Relaxed point defects in Ag2HgSnSe2S2 (C2)

Each is one defect in a periodic cell, named by the atoms that it adds and removes. Nearby atoms may have rearranged, and its site needn't be the most stable one. Unless it was free, the lattice is the bulk crystal's, which may come from another functional.

One Ag vacancy (Ag15Hg8S16Se16Sn8), relaxed in r2SCAN+rVV10:
63
Lattice="5.0971 0 -10.5819 -10.8302 0 -5.3177 3.1845 11.6203 21.1905" pbc="T T T"
Hg -1.648 0.004 -10.799
Se -3.676 1.534 -9.923
Sn 3.859 0.082 -7.951
Sn -2.852 2.955 -7.967
S 1.941 1.411 -7.255
S -4.796 4.252 -7.278
Ag -6.659 2.666 -6.652
Se -2.059 1.481 -6.027
Hg -4.273 0.196 -5.309
Hg 2.558 2.991 -5.255
Se 0.444 4.463 -4.608
Se -6.444 1.35 -4.418
Ag -1.515 2.841 -3.809
S -10.067 1.218 -3.398
S -3.544 4.274 -3.403
S 3.189 1.418 -3.301
Sn -5.438 2.928 -2.687
Sn 1.288 0.059 -2.611
S -0.62 1.426 -1.973
S -7.316 4.314 -1.991
Ag -9.299 2.793 -1.656
Ag -2.599 5.689 -1.593
Se -4.595 1.54 -0.705
Se 2.12 4.364 -0.742
Se -4.547 7.329 -0.748
Hg 0.053 2.885 0.144
Se -2.062 4.432 0.698
Ag -4.073 2.881 1.525
Ag 2.579 5.715 1.473
Ag -4.124 8.623 1.536
S -6.058 4.344 1.98
S 0.652 7.237 2.015
Sn -1.263 5.885 2.649
S -3.12 7.267 3.374
Ag -5.162 5.865 3.757
Ag 1.354 8.775 3.868
Se -0.417 4.399 4.554
Se -0.402 10.492 4.758
Hg 4.15 5.908 5.275
Hg -2.41 8.911 5.327
Se 2.046 7.323 6.012
Ag 0.056 5.731 6.805
Ag -6.645 8.703 6.876
S 4.759 10.134 7.248
S -1.906 7.222 7.278
Sn -3.809 5.869 7.947
Sn 2.839 8.82 7.94
S 0.933 10.224 8.368
S -5.72 7.202 8.64
Ag -0.914 8.718 9.048
Se 3.658 7.39 9.907
Se -2.979 10.234 9.867
Hg 1.552 5.904 10.538
Hg -5.076 8.816 10.614
Se -0.538 7.355 11.298
Se 6.185 10.23 11.324
Ag -2.462 11.57 12.112
S 2.173 10.162 12.514
Sn 0.3 8.802 13.244
S -1.621 10.101 13.949
Ag 3.159 11.527 14.362
Se 3.624 10.228 16.641
Ag 0.577 11.572 19.659

P in place of one S atom (Ag12Hg6PS11Se12Sn6, charge -1), relaxed in r2SCAN+rVV10:
48
Lattice="4.1408 -8.7152 5.3043 4.1408 8.7152 5.3043 -5.0971 0 10.5819" pbc="T T T"
P 0.857 1.386 2.011
Ag 1.594 -3.046 3.734
Ag 1.594 2.778 3.811
Se -0.433 -1.413 4.51
Hg 4.113 0.249 5.283
Hg 4.124 6.171 5.292
Hg 4.222 -5.758 5.627
Se 2.007 -4.235 6.043
Se 1.97 1.55 6.112
Ag -0.033 -0.196 6.791
S 4.772 -1.452 7.218
S -1.919 1.442 7.168
S 4.758 4.357 7.176
Sn 2.857 -2.743 7.937
Sn 2.947 -8.487 7.951
Sn 2.884 3.055 7.968
S 0.961 -1.447 8.693
S 0.943 4.287 8.719
Ag -0.856 -3.171 8.994
Ag 5.842 -0.199 9.084
Ag -0.992 2.693 9.108
Se -2.884 -1.452 9.674
Se 3.728 -4.231 9.835
Se 3.82 1.535 9.809
Hg 1.555 -5.577 10.525
Hg 1.627 0.313 10.585
Hg 1.539 6.072 10.588
Se -0.597 -4.275 11.366
Se 6.099 -1.354 11.44
Se -0.581 1.47 11.397
Ag -2.654 -0.335 12.016
Ag 4.21 2.753 12.127
Ag 4.142 -3.085 12.175
S 2.22 -1.473 12.467
S 2.212 4.289 12.451
Sn 0.313 -8.555 13.221
Sn 0.336 -2.782 13.236
Sn 0.296 3.04 13.23
S -1.566 -1.473 13.946
S 5.064 1.382 14.008
S -1.569 4.373 13.999
Ag 3.178 -0.246 14.383
Se 1.172 -4.301 15.087
Se 1.204 1.52 15.087
Se 3.516 -1.391 16.709
Ag 1.517 -3.14 17.399
Ag 1.541 2.711 17.405
S 2.58 1.469 19.281

P in place of one S atom (Ag12Hg6PS11Se12Sn6, charge +1), relaxed in r2SCAN+rVV10:
48
Lattice="4.1408 -8.7152 5.3043 4.1408 8.7152 5.3043 -5.0971 0 10.5819" pbc="T T T"
Ag 1.563 -2.827 3.43
Ag 2.279 2.361 3.956
Se -0.4 -1.304 4.482
Hg 4.069 -5.623 5.289
Hg 4.152 0.147 5.32
Se 1.85 -4.166 5.74
Se 1.957 1.318 6.277
Ag -0.09 -0.458 6.984
S 4.829 4.224 7.125
S 4.781 -1.629 7.193
S -1.875 1.33 7.188
P 4.502 -6.609 7.618
Sn 2.818 -2.947 7.721
Sn 2.763 -8.451 8.004
Sn 2.925 2.997 7.961
S 1.048 -1.693 8.792
S 1.019 4.248 8.765
Ag 5.628 -0.14 8.958
Ag -1.002 2.759 9.005
Se 3.807 -4.976 9.199
Ag -1.26 -2.766 9.231
Se 3.79 1.545 9.876
Se -2.989 -1.011 10.147
Hg 1.462 -5.824 10.535
Hg 1.599 0.242 10.497
Hg 1.656 6.026 10.647
Se -0.51 -4.287 11.28
Se 6.214 -1.241 11.329
Se -0.503 1.604 11.348
Ag 4.25 2.858 12.132
S 2.245 -1.578 12.336
Ag -2.759 0.5 12.397
Ag 4.413 -2.66 12.63
S 2.332 4.43 12.633
Sn 0.32 -2.779 13.177
Sn 0.46 3.041 13.247
Sn 0.31 -8.571 13.295
S -1.554 -1.36 13.793
S 4.829 1.299 13.966
S -1.436 4.355 14.004
Ag 3.095 -0.522 14.414
Se 1.16 -4.291 15.053
Se 1.235 1.396 15.072
Hg -0.876 6.044 15.967
Se 3.592 -1.48 16.801
Ag 1.712 2.684 17.294
Ag 1.593 -3.237 17.407
S 2.517 1.424 19.271

P in place of one S atom (Ag12Hg6PS11Se12Sn6, atomic moments summing to 0.7 μB), relaxed in r2SCAN+rVV10:
48
Lattice="4.1408 -8.7152 5.3043 4.1408 8.7152 5.3043 -5.0971 0 10.5819" pbc="T T T"
P 0.745 1.48 1.982
Ag 1.549 -2.957 3.71
Ag 1.629 2.768 3.791
Se -0.448 -1.369 4.532
Hg 4.141 0.229 5.323
Hg 4.107 6.067 5.35
Hg 4.13 -5.738 5.497
Se 1.967 -4.217 5.992
Se 1.973 1.523 6.106
Ag -0.012 -0.196 6.845
S 4.753 -1.477 7.245
S -1.926 1.412 7.203
S 4.777 4.327 7.207
Sn 2.884 -8.549 7.93
Sn 2.839 -2.79 7.917
Sn 2.872 3.045 7.965
S 0.95 -1.507 8.714
S 0.95 4.329 8.668
Ag -1.067 -3.005 9.11
Ag 5.743 -0.135 9.084
Ag -1.018 2.795 9.052
Se 3.72 -4.35 9.777
Se 3.776 1.565 9.848
Se -2.964 -1.282 9.899
Hg 1.527 -5.665 10.557
Hg 1.623 0.225 10.579
Hg 1.529 6.052 10.568
Se -0.53 1.564 11.337
Se -0.578 -4.284 11.355
Se 6.082 -1.368 11.392
Ag 4.127 -3.126 12.06
Ag 4.168 2.838 12.141
Ag -2.533 -0.047 12.188
S 2.24 -1.51 12.47
S 2.21 4.374 12.522
Sn 0.285 -8.559 13.243
Sn 0.34 -2.798 13.232
Sn 0.333 3.042 13.247
S -1.549 -1.473 13.959
S 5.05 1.391 13.956
S -1.552 4.363 13.996
Ag 3.205 -0.261 14.37
Se 1.144 -4.287 15.116
Se 1.217 1.482 15.073
Se 3.519 -1.393 16.723
Ag 1.566 2.72 17.348
Ag 1.529 -3.116 17.42
S 2.535 1.47 19.252
